Relaxed crystal structures

Ta2CuB2 (R-3m), relaxed in r2SCAN:
{"group": "R-3m", "cell": {"a": 3.081, "c": 21.832}, "sites": [["Ta", "6c", 0, 0, 0.4285], ["Cu", "3a", 0, 0, 0], ["B", "6c", 0, 0, 0.1672]]}

Ta2CuB2 (Cmmm), relaxed in r2SCAN:
{"group": "Cmmm", "cell": {"a": 3.044, "b": 11.355, "c": 3.285}, "sites": [["Cu", "2a", 0, 0, 0], ["Ta", "4j", 0, 0.3636, 0.5], ["B", "4i", 0, 0.2093, 0]]}

Ta2CuB2 (P4/mbm), relaxed in r2SCAN:
{"group": "P4/mbm", "cell": {"a": 5.844, "c": 3.308}, "sites": [["Cu", "2a", 0, 0, 0], ["Ta", "4h", 0.1825, 0.6825, 0.5], ["B", "4g", 0.3935, 0.8935, 0]]}

Ta2CuB2 (Immm), relaxed in r2SCAN:
{"group": "Immm", "cell": {"a": 7.219, "b": 4.705, "c": 3.312}, "sites": [["Cu", "2a", 0, 0, 0], ["Ta", "4f", 0.2037, 0.5, 0], ["B", "4h", 0, 0.3081, 0.5]]}

Ta2CuB2 (Pmmn), relaxed in r2SCAN:
{"group": "Pmmn", "origin": 2, "cell": {"a": 3.134, "b": 3.262, "c": 89.347}, "sites": [["Ta", "2a", 0.25, 0.25, 0.0102], ["B", "2a", 0.75, 0.75, 0.0186], ["B", "2b", 0.25, 0.75, 0.0302], ["Ta", "2b", 0.75, 0.25, 0.0385], ["Ta", "2b", 0.25, 0.75, 0.0589], ["B", "2b", 0.75, 0.25, 0.0673], ["B", "2a", 0.25, 0.25, 0.0789], ["Ta", "2a", 0.75, 0.75, 0.0873], ["Ta", "2a", 0.25, 0.25, 0.1077], ["B", "2a", 0.75, 0.75, 0.1161], ["B", "2b", 0.25, 0.75, 0.1277], ["Ta", "2b", 0.75, 0.25, 0.136], ["Ta", "2b", 0.25, 0.75, 0.1564], ["B", "2b", 0.75, 0.25, 0.1648], ["B", "2a", 0.25, 0.25, 0.1764], ["Ta", "2a", 0.75, 0.75, 0.1848], ["Ta", "2a", 0.25, 0.25, 0.2052], ["B", "2a", 0.75, 0.75, 0.2135], ["B", "2b", 0.25, 0.75, 0.2251], ["Ta", "2b", 0.75, 0.25, 0.2335], ["Ta", "2b", 0.25, 0.75, 0.2539], ["B", "2b", 0.75, 0.25, 0.2623], ["B", "2a", 0.25, 0.25, 0.2739], ["Ta", "2a", 0.75, 0.75, 0.2823], ["Ta", "2a", 0.25, 0.25, 0.3027], ["B", "2a", 0.75, 0.75, 0.311], ["B", "2b", 0.25, 0.75, 0.3227], ["Ta", "2b", 0.75, 0.25, 0.331], ["Ta", "2b", 0.25, 0.75, 0.3515], ["B", "2b", 0.75, 0.25, 0.3601], ["B", "2a", 0.25, 0.25, 0.371], ["Ta", "2a", 0.75, 0.75, 0.3798], ["Cu", "2a", 0.25, 0.25, 0.3968], ["Cu", "2a", 0.75, 0.75, 0.4102], ["Cu", "2a", 0.25, 0.25, 0.4243], ["Cu", "2a", 0.75, 0.75, 0.4381], ["Cu", "2a", 0.25, 0.25, 0.4518], ["Cu", "2a", 0.75, 0.75, 0.4657], ["Cu", "2a", 0.25, 0.25, 0.4793], ["Cu", "2a", 0.75, 0.75, 0.4932]]}

Ta2CuB2 (P2/c), relaxed in r2SCAN:
{"group": "P2/c", "cell": {"a": 4.516, "b": 44.577, "c": 4.531, "beta": 92.28}, "sites": [["Ta", "4g", 0.75, 0.0204, 0], ["B", "4g", 0.25, 0.0373, 0], ["B", "2f", 0.5, 0.0605, 0.25], ["B", "2e", 0, 0.0605, 0.75], ["Ta", "2f", 0.5, 0.0773, 0.75], ["Ta", "2e", 0, 0.0773, 0.25], ["Ta", "2f", 0.5, 0.1181, 0.25], ["Ta", "2e", 0, 0.1181, 0.75], ["B", "2f", 0.5, 0.135, 0.75], ["B", "2e", 0, 0.135, 0.25], ["B", "4g", 0.75, 0.1582, 0], ["Ta", "4g", 0.25, 0.175, 0], ["Ta", "4g", 0.75, 0.2159, 0.0001], ["B", "4g", 0.25, 0.2327, 0], ["B", "2f", 0.5, 0.2559, 0.25], ["B", "2e", 0, 0.2559, 0.75], ["Ta", "2f", 0.5, 0.2726, 0.75], ["Ta", "2e", 0, 0.2726, 0.25], ["Ta", "2f", 0.5, 0.3138, 0.25], ["Ta", "2e", 0, 0.3137, 0.75], ["B", "2f", 0.5, 0.3307, 0.75], ["B", "2e", 0, 0.3311, 0.25], ["B", "4g", 0.75, 0.3528, 0.0029], ["Ta", "4g", 0.2502, 0.3705, -0.0081], ["Cu", "4g", 0.7503, 0.4044, 0.0325], ["Cu", "4g", 0.2467, 0.4312, -0.0552], ["Cu", "4g", 0.7505, 0.4591, 0.0753], ["Cu", "4g", 0.2488, 0.4864, -0.0835]]}

Ta2CuB2 (C2/m), relaxed in r2SCAN:
{"group": "C2/m", "cell": {"a": 8.663, "b": 3.28, "c": 63.583, "beta": 91.51}, "sites": [["Ta", "4i", 0.1479, 0, 0.0124], ["B", "4i", 0.4422, 0, 0.0124], ["Ta", "4i", 0.8618, 0, 0.0372], ["B", "4i", 0.5675, 0, 0.0373], ["Ta", "4i", 0.1576, 0, 0.0621], ["B", "4i", 0.4519, 0, 0.0621], ["Ta", "4i", 0.8715, 0, 0.0869], ["B", "4i", 0.5771, 0, 0.0869], ["Ta", "4i", 0.1672, 0, 0.1117], ["B", "4i", 0.4616, 0, 0.1117], ["Ta", "4i", 0.8811, 0, 0.1366], ["B", "4i", 0.5867, 0, 0.1366], ["Ta", "4i", 0.1767, 0, 0.1614], ["B", "4i", 0.4712, 0, 0.1614], ["Ta", "4i", 0.8907, 0, 0.1862], ["B", "4i", 0.5962, 0, 0.1862], ["Ta", "4i", 0.1864, 0, 0.211], ["B", "4i", 0.4808, 0, 0.211], ["Ta", "4i", 0.9004, 0, 0.2359], ["B", "4i", 0.6059, 0, 0.2359], ["Ta", "4i", 0.196, 0, 0.2607], ["B", "4i", 0.4905, 0, 0.2607], ["Ta", "4i", 0.9099, 0, 0.2855], ["B", "4i", 0.6154, 0, 0.2855], ["Ta", "4i", 0.2056, 0, 0.3103], ["B", "4i", 0.5006, 0, 0.3104], ["Ta", "4i", 0.9199, 0, 0.3352], ["B", "4i", 0.6249, 0, 0.3351], ["Ta", "4i", 0.2161, 0, 0.3601], ["B", "4i", 0.5081, 0, 0.3602], ["Ta", "4i", 0.9301, 0, 0.3848], ["B", "4i", 0.6326, 0, 0.3841], ["Cu", "4i", 0.2241, 0, 0.4035], ["Cu", "4i", 0.5273, 0, 0.4163], ["Cu", "4i", 0.836, 0, 0.4289], ["Cu", "4i", 0.1389, 0, 0.4422], ["Cu", "4i", 0.4406, 0, 0.4549], ["Cu", "4i", 0.7442, 0, 0.4679], ["Cu", "4i", 0.0462, 0, 0.4806], ["Cu", "4i", 0.3493, 0, 0.4936]]}

Ta2CuB2 (C2/m), relaxed in r2SCAN:
{"group": "C2/m", "cell": {"a": 10.802, "b": 3.284, "c": 47.655, "beta": 91.24}, "sites": [["Ta", "4i", 0.1385, 0, 0.0022], ["B", "4i", 0.4979, 0, 0.0197], ["Ta", "4i", 0.9708, 0, 0.0556], ["Ta", "4i", 0.6939, 0, 0.0513], ["B", "4i", 0.3302, 0, 0.0732], ["B", "4i", 0.3344, 0, 0.0337], ["Ta", "4i", 0.8031, 0, 0.1091], ["Ta", "4i", 0.5261, 0, 0.1048], ["B", "4i", 0.1626, 0, 0.1267], ["B", "4i", 0.1667, 0, 0.0872], ["Ta", "4i", 0.6355, 0, 0.1626], ["Ta", "4i", 0.3585, 0, 0.1582], ["B", "4i", 0.995, 0, 0.1801], ["B", "4i", 0.9991, 0, 0.1407], ["Ta", "4i", 0.4678, 0, 0.216], ["Ta", "4i", 0.191, 0, 0.2117], ["B", "4i", 0.8274, 0, 0.2336], ["B", "4i", 0.8314, 0, 0.1942], ["Ta", "4i", 0.3004, 0, 0.2695], ["Ta", "4i", 0.0234, 0, 0.2651], ["B", "4i", 0.6601, 0, 0.287], ["B", "4i", 0.664, 0, 0.2477], ["Ta", "4i", 0.1335, 0, 0.3231], ["Ta", "4i", 0.8561, 0, 0.3186], ["B", "4i", 0.4933, 0, 0.3404], ["B", "4i", 0.4968, 0, 0.3011], ["Ta", "4i", 0.9627, 0, 0.3758], ["Ta", "4i", 0.6883, 0, 0.3722], ["B", "4i", 0.3238, 0, 0.3919], ["B", "4i", 0.3267, 0, 0.3543], ["Cu", "4i", 0.495, 0, 0.4203], ["Cu", "4i", 0.8252, 0, 0.4222], ["Cu", "4i", 0.1567, 0, 0.418], ["Cu", "4i", 0.3292, 0, 0.4611], ["Cu", "4i", 0.9969, 0, 0.4603], ["Cu", "4i", 0.6627, 0, 0.4597], ["Cu", "4i", 0.8335, 0, 0.5003], ["Cu", "2d", 0, 0.5, 0.5]]}

Ta2CuB2 (C2/m), relaxed in r2SCAN:
{"group": "C2/m", "cell": {"a": 8.664, "b": 3.28, "c": 31.958, "beta": 96.22}, "sites": [["Ta", "4i", 0.0173, 0, 0.1769], ["Ta", "4i", 0.0561, 0, 0.2765], ["Ta", "4i", 0.0959, 0, 0.3758], ["Ta", "4i", 0.1357, 0, 0.4751], ["Ta", "4i", 0.1751, 0, 0.5744], ["Ta", "4i", 0.2149, 0, 0.6738], ["Ta", "4i", 0.2541, 0, 0.7732], ["Ta", "4i", 0.2931, 0, 0.8725], ["Cu", "4i", 0.018, 0, 0.9099], ["Cu", "4i", 0.1443, 0, 0.9874], ["Cu", "4i", 0.2722, 0, 0.0645], ["Cu", "4i", 0.4329, 0, 0.9606], ["B", "4i", 0.3092, 0, 0.1767], ["B", "4i", 0.3512, 0, 0.2764], ["B", "4i", 0.3904, 0, 0.3758], ["B", "4i", 0.4099, 0, 0.1288], ["B", "4i", 0.4302, 0, 0.4752], ["B", "4i", 0.4509, 0, 0.2269], ["B", "4i", 0.4698, 0, 0.5746], ["B", "4i", 0.4906, 0, 0.3261]]}
